Relaxed structures: amorphous SiO2/HfO2 with an oxide layer of 75% Ti and 25% Nd

Each slab has the added oxide between SiO2 below and HfO2 above. Learned potentials melted, quenched and relaxed it. DFT then relaxed only its middle, for up to 12 steps.

A slab (Hf24Nd2O111Si24Ti6), relaxed in r2SCAN:
167
Lattice="10.5 0 0 0 10.5 0 0 0 29" pbc="T T F"
O 1.498 8.148 5.177
O 4.139 8.991 5.307
O 9.318 9.075 5.279
O 6.758 9.815 5.547
O 3.448 6.298 5.597
Si 2.994 7.885 5.78
Si 0.307 8.926 5.968
O 0.81 10.486 6.072
Si 5.265 9.789 6.233
Si 8.231 9.89 6.205
O 5.073 0.924 6.407
O 8.931 0.849 6.597
O 4.364 3.748 6.638
O 0.397 2.699 6.849
Si 3.603 5.219 6.858
Si 0.012 1.104 6.96
Si 4.455 2.186 7.245
O 2.082 4.79 7.288
O 2.952 1.601 7.443
O 2.825 8.132 7.388
O 10.45 8.149 7.387
O 5.263 8.869 7.611
O 8.076 9.159 7.638
Si 1.056 3.74 7.958
O 4.382 6.175 7.966
O 8.307 6.559 8.058
Si 4.171 7.804 8.246
Si 9.045 8.014 8.216
O 0.596 0.721 8.458
O 5.297 2.321 8.644
Si 2.056 1.378 8.776
O 6.665 4.502 8.759
O 10.365 4.466 8.765
O 1.811 2.931 9.186
Si 7.708 5.654 9.397
Si 5.968 3.357 9.659
O 9.461 8.315 9.746
O 2.789 0.467 9.821
O 4.195 8.118 9.848
O 8.002 0.019 10.081
Si 10.06 4.043 10.325
O 8.572 4.636 10.338
O 6.841 2.29 10.505
O 7.24 6.668 10.628
O 5.551 10.256 10.75
O 10.031 2.462 10.775
O 4.998 4.061 10.767
Si 8.971 9.437 10.774
Si 6.831 0.733 10.922
Si 4.632 8.969 11.185
O 0.592 4.778 11.297
Si 2.925 0.711 11.405
O 10.184 10.314 11.376
O 4.052 1.808 11.602
O 3.255 9.68 11.841
Si 10.492 1.345 11.853
O 8.15 8.725 11.99
O 1.594 1.278 12.094
Si 4.476 3.287 12.089
Si 7.906 7.065 12.141
O 9.399 6.468 12.242
O 5.263 8.155 12.395
O 7.284 0.907 12.503
Si 0.304 5.728 12.598
O 1.522 6.685 12.888
O 3.46 4.015 13.063
O 5.623 2.9 13.214
O 9.796 1.518 13.299
O 7.131 6.775 13.53
Si 7.058 2.209 13.553
O 8.057 3.462 13.595
Nd 1.822 8.67 13.789
O 0.028 4.722 13.863
O 10.144 8.945 13.917
Hf 8.823 10.222 14.109
Ti 5.593 8.239 14.314
O 4.099 9.421 14.327
Ti 9.801 3.256 14.553
Ti 3.939 3.257 14.76
O 7.124 9.316 14.752
O 7.194 1.374 14.912
O 3.604 1.558 14.857
O 4.962 6.649 15.084
O 0.7 2.399 15.432
Nd 7.071 5.254 15.502
O 1.755 10.444 15.578
O 2.67 4.181 15.745
O 9.575 0.399 15.84
O 5.391 3.686 15.837
O 2.314 7.788 15.872
Ti 3.717 10.413 15.867
O 8.918 3.786 16.032
Si 0.593 0.928 16.151
Hf 3.319 6.118 16.219
Ti 6.632 0.152 16.338
O 5.325 9.085 16.325
O 5.072 0.979 16.79
O 6.911 6.875 17.372
O 1.657 5.966 17.523
O 7.255 1.727 17.606
O 3.266 9.881 17.648
O 0.805 1.367 17.723
Hf 2.068 3.59 17.729
O 7.144 4.317 17.825
O 3.965 4.695 17.773
O 4.034 7.28 17.818
O 7.235 9.617 17.766
O 0.284 9.1 17.896
Ti 5.837 8.155 18.02
Hf 2.013 8.264 17.951
Hf 5.428 3.026 18.059
Hf 8.851 3.118 18.061
O 0.154 4.029 18.074
O 3.404 2.204 18.351
O 9.17 6.628 19.104
Hf 0.1 0.015 19.256
Hf 3.89 0.408 19.301
Hf 7.358 0.412 19.332
O 9.127 1.507 19.264
Hf 0.412 5.733 19.292
Hf 7.39 5.764 19.289
Hf 3.878 5.885 19.425
O 5.605 1.59 19.519
O 5.699 6.941 19.596
O 5.447 9.545 19.605
O 2.139 4.359 19.707
O 2.021 7.071 19.663
O 8.789 4.189 19.797
O 5.437 4.318 19.762
O 2.044 9.852 19.773
O 8.921 9.578 19.861
O 0.263 0.233 21.426
O 3.748 0.225 21.421
O 7.267 0.227 21.426
O 0.264 5.482 21.421
O 3.764 5.478 21.424
O 7.246 5.481 21.426
O 3.757 2.949 21.607
O 0.258 2.959 21.623
O 7.252 2.955 21.613
O 0.263 8.205 21.613
O 3.761 8.201 21.615
O 7.264 8.205 21.623
Hf 2.011 4.072 21.904
Hf 5.503 4.074 21.909
Hf 9.005 4.07 21.906
Hf 2.011 9.323 21.907
Hf 5.511 9.316 21.905
Hf 9.014 9.324 21.912
Hf 0.259 1.486 23.01
Hf 3.755 1.485 23.002
Hf 7.255 1.488 23.004
Hf 0.263 6.738 23.004
Hf 3.76 6.735 23.008
Hf 7.259 6.734 23.01
O 2.007 0.194 23.382
O 5.505 0.194 23.368
O 9.013 0.196 23.384
O 2.012 2.637 23.433
O 5.502 2.635 23.433
O 9.001 2.635 23.432
O 2.012 5.445 23.376
O 5.505 5.442 23.387
O 9.008 5.445 23.372
O 2.01 7.887 23.434
O 5.509 7.884 23.435
O 9.015 7.885 23.436

A slab (Hf24Nd2O111Si24Ti6), relaxed in r2SCAN:
167
Lattice="10.5 0 0 0 10.5 0 0 0 29" pbc="T T F"
O 9.98 6.447 5.093
O 8.835 9.25 5.113
O 1.002 4.284 5.439
O 8.344 1.584 5.52
Si 9.176 7.733 5.731
O 8.813 4.104 5.834
O 4.013 0.08 5.894
O 3.7 4.014 5.856
Si 10.143 5.045 5.933
O 7.734 7.048 5.923
O 5.351 8.254 5.887
Si 8.335 0.041 6.042
O 2.123 1.965 5.959
O 6.27 3.27 6.104
Si 2.203 3.553 6.264
O 1.362 9.98 6.318
Si 7.845 2.907 6.355
O 6.756 10.362 6.381
Si 2.582 0.539 6.547
O 5.545 5.747 6.474
Si 5.262 9.753 6.51
Si 6.294 7.138 6.604
Si 5.084 4.227 6.672
O 10.095 8.07 7.028
O 9.394 0.018 7.297
Si 0.196 9.522 7.383
O 10.331 5.324 7.535
O 1.98 3.914 7.852
O 7.871 2.614 7.97
O 2.798 0.661 8.146
O 4.989 9.603 8.097
O 4.756 4.007 8.242
O 6.611 7.559 8.151
Si 0.583 4.335 8.582
O 10.26 2.956 8.755
O 0.914 9.46 8.832
Si 5.874 8.677 9.089
Si 8.775 2.886 9.28
Si 1.962 0.038 9.429
Si 4.921 4.183 9.81
O 7.002 9.573 9.783
O 0.858 5.006 10.025
O 8.574 4.297 10.07
O 6.214 5.079 10.158
O 0.883 0.904 10.313
O 8.78 1.635 10.287
O 4.943 8.133 10.286
O 3.711 5.063 10.387
O 5.137 2.7 10.48
O 2.978 9.874 10.468
Si 9.919 0.733 11.001
Si 7.438 4.741 11.145
O 9.083 9.812 11.127
Si 3.748 8.686 11.248
Si 7.373 9.897 11.319
O 2.809 7.38 11.457
O 6.652 0.797 11.719
Si 0.746 4.892 11.663
Si 5.996 2.265 11.799
Si 3.408 5.879 11.757
O 0.207 3.391 12.03
O 7.17 3.38 11.997
O 7.568 5.971 12.192
O 10.284 5.996 12.283
O 2.196 5.037 12.397
O 7.128 8.821 12.464
O 10.101 0.961 12.588
O 4.737 6.028 12.688
Nd 9.237 7.867 12.738
O 4.197 9.27 12.686
O 5.063 2.431 13.101
Si 0.157 2.337 13.251
Ti 6.308 6.272 13.642
O 1.644 1.99 13.795
O 9.636 2.704 14.431
O 6.306 4.719 14.561
O 10.345 8.243 14.639
Hf 4.537 9.3 14.612
Ti 5.349 3.201 14.719
O 7.92 6.961 14.695
O 5.618 7.604 14.836
O 3.605 3.646 14.967
O 6.611 1.818 15.2
O 4.108 0.757 15.314
Ti 2.365 1.555 15.376
O 1.367 5.213 15.352
O 3.027 8.445 15.467
Hf 8.448 1.97 15.848
Nd 9.814 5.954 15.796
O 8.979 0.107 15.995
O 1.384 0.226 15.989
Ti 7.093 8.082 16.113
O 6.11 9.721 16.062
Ti 2.694 4.59 16.234
Hf 10.438 9.329 16.236
O 1.745 2.856 16.584
O 8.789 3.834 16.608
O 5.316 3.17 16.905
Si 2.644 7.713 16.871
Hf 5.475 1.05 16.969
O 3.322 6.249 17.026
O 1.006 7.55 17.02
O 8.939 7.89 17.008
O 6.383 7.365 17.564
O 7.383 1.703 17.783
O 3.585 1.126 17.946
O 3.121 8.725 18.068
O 3.166 4.105 18.235
O 10.013 5.505 18.282
O 10.405 2.103 18.532
Hf 2.006 2.324 18.533
Hf 8.93 3.878 18.534
O 0.039 9.434 18.52
Ti 5.34 4.067 18.577
O 7.059 4.87 18.724
O 5.575 0.102 18.862
Hf 10.162 7.435 18.863
Hf 3.692 9.996 19.359
Hf 6.444 6.91 19.474
O 4.742 5.657 19.562
Hf 10.311 0.453 19.733
Hf 7.008 1.218 19.741
O 1.893 0.6 19.764
Hf 2.729 5.366 19.808
O 1.462 6.929 19.831
O 5.3 2.808 19.873
O 8.405 7.53 19.893
O 8.44 10.479 19.902
O 8.363 2.761 20.104
O 1.653 3.578 20.07
O 5.068 8.316 20.053
O 3.271 4.456 21.636
O 6.776 4.461 21.638
O 10.273 4.458 21.633
O 3.286 9.71 21.644
O 6.782 9.712 21.648
O 10.277 9.707 21.645
O 3.277 1.934 21.834
O 6.778 1.937 21.84
O 10.277 1.933 21.827
O 3.277 7.187 21.831
O 6.777 7.188 21.838
O 10.277 7.186 21.831
Hf 1.526 3.051 22.118
Hf 5.026 3.052 22.124
Hf 8.529 3.052 22.121
Hf 1.528 8.303 22.126
Hf 5.029 8.304 22.13
Hf 8.529 8.306 22.131
Hf 3.279 0.468 23.225
Hf 6.779 0.47 23.229
Hf 10.279 0.47 23.223
Hf 3.274 5.716 23.217
Hf 6.776 5.717 23.222
Hf 10.275 5.716 23.216
O 1.526 1.62 23.649
O 1.524 4.427 23.586
O 5.024 4.427 23.591
O 8.526 4.428 23.59
O 1.526 6.866 23.647
O 1.531 9.678 23.595
O 5.029 9.68 23.6
O 8.529 9.679 23.603
O 5.026 1.619 23.654
O 8.532 1.621 23.651
O 5.023 6.866 23.653
O 8.528 6.867 23.651

A slab (Hf24Nd2O111Si24Ti6), relaxed in r2SCAN:
167
Lattice="10.5 0 0 0 10.5 0 0 0 29" pbc="T T F"
O 6.786 10.088 5.216
O 1.712 0.873 5.344
O 9.535 0.22 5.421
O 4.285 0.281 5.409
O 4.627 8.132 5.475
O 4.343 5.45 5.723
O 7.779 2.079 5.775
O 3.583 2.873 5.768
O 2.183 6.984 5.791
Si 5.308 9.598 5.827
Si 8.001 0.454 5.954
Si 3.167 1.306 5.977
O 9.868 6.897 6.1
Si 0.483 0.132 6.156
Si 3.774 6.914 6.187
O 8.024 4.979 6.367
O 0.832 9.074 6.429
Si 4.42 4.039 6.551
Si 0.841 7.464 6.578
Si 7.532 3.424 6.699
O 5.934 3.531 6.757
Si 8.569 6.41 6.99
O 7.524 7.674 7.231
O 5.565 9.463 7.423
O 7.997 10.326 7.483
O 0.487 0.898 7.603
O 3.092 1.121 7.582
O 3.866 6.94 7.831
Si 7.041 9.083 7.985
O 8.294 2.97 8.05
O 3.903 4.361 8.065
O 1.005 6.893 8.102
Si 1.804 0.98 8.547
O 9.058 6.115 8.5
Si 3.947 5.738 8.938
Si 10.344 6.766 9.239
O 1.741 2.26 9.538
O 2.054 10.172 9.52
Si 8.057 2.457 9.608
O 6.996 9.355 9.557
O 6.681 1.563 9.671
O 5.391 5.778 9.683
O 9.982 8.205 9.928
O 4.593 10.428 9.92
O 2.839 5.802 10.104
Si 6.151 0.131 10.195
O 9.226 1.523 10.244
O 0.224 5.741 10.414
O 7.937 3.697 10.656
Si 3.195 10.157 10.713
Si 2.062 2.267 11.134
Si 5.634 6.262 11.202
O 5.662 7.87 11.226
O 2.952 3.555 11.502
Si 9.766 8.644 11.494
O 2.944 1.006 11.586
Si 2.953 5.15 11.594
O 3.228 8.917 11.733
Si 9.831 1.263 11.751
O 7.07 5.842 11.751
O 10.214 10.167 11.78
O 6.419 10.356 11.782
O 0.653 2.196 11.917
O 8.231 8.436 11.922
Si 7.947 4.521 12.05
Si 0.186 5.936 12.022
O 4.414 5.662 12.145
Si 6.698 8.784 12.108
O 0.043 7.512 12.377
O 9.452 4.989 12.506
O 1.684 5.521 12.551
O 8.865 1.718 12.958
O 7.131 3.805 13.27
Ti 4.058 8.642 13.437
O 6.116 8.418 13.572
O 3.328 7.331 14.343
O 3.769 10.129 14.253
Ti 8.365 2.442 14.614
O 4.141 3.575 14.657
O 8.357 9.638 14.713
Ti 5.883 3.909 14.754
O 8.554 6.74 14.873
O 8.929 4.034 15.219
Ti 7.382 8.178 15.18
O 6.565 2.318 15.393
Nd 3.085 5.563 15.617
Nd 3.877 1.298 15.668
O 9.213 1.463 15.832
O 5.845 5.271 15.924
O 1.804 1.815 16.036
O 0.811 5.534 16.049
Ti 9.415 5.611 15.973
O 5.814 8.622 16.033
Ti 8.916 10.237 16.358
O 8.149 8.498 16.956
O 8.357 5.903 17.498
O 10.359 10.133 17.493
O 5.101 0.333 17.638
O 5.132 3.393 17.747
O 7.717 0.286 17.784
Hf 1.22 2.011 17.85
O 2.504 3.784 17.777
O 2.703 6.961 17.779
O 10.472 3.675 17.858
O 0.066 7.118 17.922
Hf 6.291 8.994 17.901
O 2.388 10.469 17.895
O 7.667 3.414 17.963
Hf 6.413 5.125 18.007
O 5.723 7.043 18.148
Hf 6.38 1.867 18.305
Hf 1.121 5.348 18.268
Hf 1.224 8.746 18.288
O 10.146 1.667 19.291
Hf 8.988 6.995 19.287
Hf 3.757 0.125 19.362
Hf 9.085 3.539 19.364
Hf 3.778 3.559 19.369
Hf 4.008 7.043 19.388
O 4.893 8.951 19.449
Hf 9.069 10.483 19.42
O 4.952 5.204 19.53
O 4.946 1.811 19.742
O 2.386 1.889 19.681
O 10.179 5.337 19.715
O 7.674 8.748 19.668
O 10.262 8.847 19.699
O 7.633 5.339 19.809
O 7.673 1.732 19.89
O 2.442 5.326 19.855
O 2.455 8.73 19.855
O 3.56 0.046 21.482
O 8.809 0.043 21.48
O 3.56 3.549 21.483
O 8.811 3.545 21.479
O 3.561 7.048 21.481
O 8.81 7.044 21.48
O 1.032 0.047 21.677
O 6.281 0.045 21.675
O 1.032 3.545 21.678
O 6.283 3.544 21.677
O 1.032 7.046 21.676
O 6.281 7.044 21.675
Hf 2.144 1.796 21.966
Hf 7.394 1.794 21.962
Hf 2.145 5.298 21.966
Hf 7.396 5.295 21.962
Hf 2.146 8.797 21.965
Hf 7.394 8.795 21.962
Hf 4.809 0.044 23.066
Hf 10.059 0.043 23.066
Hf 4.809 3.545 23.067
Hf 10.057 3.544 23.065
Hf 4.808 7.044 23.066
Hf 10.057 7.044 23.065
O 3.511 1.798 23.44
O 8.76 1.797 23.437
O 3.511 5.301 23.441
O 8.761 5.296 23.438
O 3.511 8.797 23.441
O 8.761 8.795 23.437
O 0.703 1.794 23.489
O 5.953 1.794 23.488
O 0.702 5.295 23.488
O 5.953 5.293 23.487
O 0.703 8.795 23.489
O 5.954 8.794 23.485

A slab (Hf24Nd2O111Si24Ti6), relaxed in r2SCAN:
167
Lattice="10.5 0 0 0 10.5 0 0 0 29" pbc="T T F"
O 10.209 9.089 5.305
O 7.659 10.104 5.296
O 9.969 1.146 5.393
O 5.818 1.536 5.41
O 5.078 9.391 5.37
O 4.571 6.675 5.486
O 2.568 8.235 5.506
O 1.618 2.688 5.656
Si 9.177 10.267 5.826
Si 6.171 0 5.871
O 4.926 4.071 5.857
O 2.42 5.132 5.897
O 7.561 3.459 6.045
Si 4.148 8.184 5.96
Si 1.2 8.951 6.02
O 1.77 10.483 6.031
Si 0.911 1.338 6.162
Si 6.017 2.934 6.25
Si 4.015 5.354 6.274
Si 1.333 4.062 6.49
O 10.188 4.301 6.497
Si 8.727 3.839 7.134
O 0.701 8.116 7.324
O 6.209 0.022 7.501
O 9.097 10.41 7.466
O 4.386 8.223 7.582
O 0.667 1.459 7.761
O 5.759 2.565 7.82
O 4.184 5.686 7.883
O 1.819 3.884 8.012
O 8.077 5.046 7.995
O 8.884 2.545 8.107
Si 9.695 1.157 8.352
Si 5.887 1.155 8.611
Si 4.749 7.035 8.643
O 6.361 6.863 8.853
Si 0.97 7.788 8.858
O 1.373 6.211 9.04
Si 7.288 5.619 9.26
O 2.218 8.751 9.305
Si 1.457 4.631 9.439
O 4.717 0.501 9.515
O 6.264 4.46 9.69
O 6.814 1.734 9.843
O 9.737 0.863 9.908
O 10.313 8.107 9.949
O 4.065 7.12 10.079
O 0.026 4.289 10.239
O 2.662 4.141 10.418
O 8.367 5.842 10.464
Si 6.549 3.157 10.587
Si 3.034 8.238 10.61
Si 4.351 0.344 11.101
O 2.93 1.157 11.148
Si 9.178 4.599 11.161
O 8.024 3.402 11.268
O 5.13 3.208 11.448
O 3.949 9.3 11.354
Si 9.755 0.582 11.495
Si 0.311 8.33 11.51
O 1.85 7.653 11.587
Si 3.698 4.01 11.673
O 0.439 9.958 11.729
O 8.323 0.088 11.985
O 5.461 0.658 12.257
O 10.398 1.851 12.347
O 3.912 5.48 12.262
Ti 1.836 1.617 12.492
O 9.89 7.663 12.584
O 9.49 4.782 12.75
O 2.943 3.124 12.871
Ti 7.065 0.374 13.328
O 2.414 0.648 13.782
Hf 3.105 6.428 13.792
O 7.875 1.888 13.897
O 2.894 8.369 13.868
Hf 9.26 3.293 14.092
O 7.523 9.245 14.221
O 1.558 5.523 14.564
Nd 9.027 7.29 14.55
Nd 4.058 1.936 14.809
O 5.864 0.495 14.985
O 0.52 3.169 14.953
O 4.545 5.878 14.957
O 0.425 9.554 15.078
Ti 2.315 9.341 15.241
O 8.445 4.361 15.567
Si 1.494 4.29 15.658
O 4.869 8.444 15.746
Ti 6.328 9.392 15.745
O 2.963 3.587 15.989
O 7.125 7.275 15.974
O 3.085 0.352 16.151
Ti 5.439 6.594 16.354
Si 10.125 9.721 16.483
O 9.073 0.438 16.612
O 2.303 8.132 16.551
O 9.342 8.288 16.596
O 1.133 4.877 17.111
O 5.988 5.082 17.388
Hf 7.867 4.26 17.515
O 6.731 9.773 17.602
O 0.748 9.962 17.686
O 6.736 2.428 17.796
O 1.378 2.315 17.87
Hf 2.581 0.719 18.042
O 3.598 5.983 17.99
O 5.751 7.522 18.018
Ti 7.864 7.714 17.968
Hf 2.709 4.043 18.211
O 8.459 6.078 18.173
Hf 8.013 0.893 18.262
O 3.938 2.15 18.328
O 9.136 2.954 18.367
Hf 2.844 7.771 18.477
O 3.775 9.656 18.629
O 8.825 8.984 18.924
Hf 5.383 5.937 19.442
Hf 0.222 2.472 19.473
Hf 5.553 2.669 19.478
Hf 5.576 9.17 19.459
Hf 0.054 9.55 19.605
O 9.441 0.815 19.692
O 4.258 4.237 19.66
O 1.367 7.953 19.748
O 6.499 0.674 19.837
O 6.812 4.256 19.838
O 1.524 0.664 19.912
O 1.527 4.007 19.865
O 4.24 7.598 19.986
O 6.907 7.652 19.969
O 0.347 2.44 21.589
O 5.598 2.442 21.593
O 0.352 5.943 21.592
O 5.601 5.941 21.593
O 0.35 9.445 21.592
O 5.601 9.444 21.594
O 2.876 2.442 21.791
O 8.126 2.441 21.789
O 2.879 5.94 21.79
O 8.129 5.941 21.787
O 2.878 9.442 21.79
O 8.127 9.442 21.796
Hf 1.765 0.691 22.075
Hf 7.015 0.691 22.079
Hf 1.765 4.191 22.076
Hf 7.014 4.191 22.076
Hf 1.767 7.691 22.076
Hf 7.016 7.691 22.078
Hf 4.35 2.441 23.181
Hf 9.602 2.44 23.177
Hf 4.353 5.94 23.18
Hf 9.601 5.94 23.177
Hf 4.352 9.441 23.179
Hf 9.605 9.44 23.18
O 0.4 0.692 23.549
O 0.397 4.191 23.547
O 5.648 4.19 23.55
O 0.399 7.693 23.548
O 3.207 0.692 23.602
O 5.649 0.693 23.551
O 8.459 0.693 23.605
O 3.206 4.192 23.605
O 8.457 4.191 23.6
O 3.208 7.692 23.602
O 5.649 7.689 23.55
O 8.458 7.689 23.604

A slab (Hf24Nd2O111Si24Ti6), relaxed in r2SCAN:
167
Lattice="10.5 0 0 0 10.5 0 0 0 30" pbc="T T F"
O 7.376 3.233 5.472
O 6.539 0.26 5.88
Si 7.037 1.801 6.257
O 9.09 5.178 6.372
O 6.461 5.6 6.426
Si 7.638 4.477 6.513
O 8.537 1.467 6.785
O 10.352 9.984 6.842
O 4.227 7.091 6.886
O 6.605 8.215 6.945
O 5.668 2.308 6.997
O 0.634 2.072 7.065
O 10.481 7.232 7.1
Si 6.073 9.755 7.097
O 4.453 9.65 7.234
Si 5.798 6.813 7.255
Si 9.944 0.983 7.372
O 2.06 8.692 7.367
O 3.15 3.108 7.462
O 0.946 4.693 7.474
Si 10.15 5.696 7.498
Si 0.469 8.68 7.618
Si 3.575 8.362 7.704
Si 1.544 3.213 7.803
O 7.687 3.846 8.011
Si 4.573 2.698 8.123
O 6.627 10.364 8.513
O 5.784 6.479 8.863
O 9.738 0.863 8.972
O 5.279 3.87 9.038
O 9.519 5.755 8.991
O 4.537 1.378 9.079
O 0.088 8.867 9.2
O 3.736 7.984 9.293
O 1.504 2.949 9.391
Si 6.876 3.673 9.396
Si 5.978 0.838 9.644
O 7.001 2.1 9.841
Si 5.095 7.375 10.049
Si 10.065 10.183 10
O 7.492 4.712 10.435
Si 8.864 5.605 10.475
O 6.274 8.434 10.511
Si 1.471 1.932 10.711
O 8.671 9.766 10.739
O 0.719 0.455 10.837
O 8.494 7.095 10.955
O 2.984 1.512 11.083
O 5.566 0.507 11.213
O 4.653 6.569 11.346
Si 7.735 8.472 11.263
O 9.8 4.897 11.564
O 0.873 2.858 11.843
Si 4.155 0.971 12.007
O 8.806 2.468 12.232
Si 10.005 3.501 12.402
O 7.663 8.859 12.811
Si 4.305 6.362 12.936
O 3.805 10.144 12.855
O 4.584 2.188 12.986
Nd 7.578 0.886 13.058
O 2.738 6.855 13.062
O 4.456 4.761 13.166
O 0.151 7.786 13.485
Si 3.913 3.428 13.873
O 5.35 7.085 13.912
O 2.318 3.574 13.992
O 10.283 3.835 13.96
Si 1.52 7.156 14.098
Ti 9.063 8.446 14.282
O 8.974 10.288 14.46
Ti 3.212 9.912 14.578
Si 1.09 4.172 14.873
O 7.877 7.088 14.926
O 2.474 0.828 15.05
O 7.831 2.07 15.048
O 1.186 5.818 14.955
O 2.158 8.368 15.075
O 4.403 3.12 15.35
Hf 5.966 6.639 15.835
O 6.365 4.708 15.865
O 3.919 6.519 15.931
O 4.411 9.663 15.932
O 9.722 8.352 16.013
Ti 7.792 3.536 16.142
O 9.146 4.884 16.144
Hf 8.735 0.632 16.402
O 1.071 3.525 16.374
O 6.954 9.882 16.448
O 0.142 0.582 16.55
Ti 8.984 6.759 16.53
Ti 3.164 7.857 16.775
Hf 1.899 1.202 17.04
Ti 4.97 3.354 17.049
Si 5.557 9.591 17.156
O 9.046 2.592 17.275
O 6.632 2.573 17.405
O 7.473 6.844 17.494
O 5.119 7.997 17.558
O 3.982 2.006 17.825
O 2.037 7 17.752
O 2.302 9.912 17.802
Hf 10.196 4.233 17.929
O 4.661 4.825 18.029
O 9.998 6.316 18.105
O 8.429 0.503 18.444
O 5.225 10.251 18.594
O 8.144 4.493 18.7
O 1.485 1.652 18.951
O 1.347 4.676 19.102
Hf 7.945 2.451 19.222
Hf 8.204 6.348 19.516
O 10.434 8.68 19.526
Hf 1.235 6.827 19.587
Hf 4.806 1.428 19.707
O 9.894 3.075 19.732
Hf 1.487 10.067 19.731
O 7.46 8.257 19.779
O 6.057 3.092 19.885
Hf 4.745 4.643 20.008
O 2.553 8.375 20.03
Hf 8.666 9.8 20.006
Nd 4.872 8.184 20.144
Hf 1.386 3.121 20.303
O 3.448 3.077 20.282
O 6.878 0.77 20.448
O 6.337 6 20.421
O 3.289 6.025 20.493
O 3.276 0.422 20.555
O 10.249 0.515 20.591
O 10.003 6.155 20.554
O 1.413 4.524 22.14
O 4.907 4.525 22.139
O 8.41 4.529 22.134
O 1.407 9.775 22.137
O 4.916 9.776 22.135
O 8.406 9.777 22.137
O 1.409 1.8 22.337
O 4.912 1.8 22.33
O 8.41 1.805 22.321
O 1.412 7.05 22.332
O 4.91 7.052 22.328
O 8.409 7.053 22.33
Hf 3.159 0.688 22.62
Hf 6.662 0.685 22.619
Hf 10.157 0.687 22.621
Hf 3.16 5.935 22.624
Hf 6.659 5.937 22.619
Hf 10.159 5.939 22.62
Hf 1.409 3.273 23.724
Hf 4.912 3.27 23.721
Hf 8.409 3.271 23.716
Hf 1.41 8.521 23.72
Hf 4.911 8.521 23.72
Hf 8.409 8.522 23.721
O 3.161 2.122 24.147
O 6.664 2.12 24.144
O 10.155 2.123 24.147
O 3.159 4.563 24.098
O 6.658 4.562 24.09
O 10.158 4.565 24.091
O 3.161 7.374 24.148
O 6.658 7.371 24.147
O 10.159 7.373 24.146
O 3.16 9.814 24.089
O 6.659 9.814 24.095
O 10.155 9.815 24.092
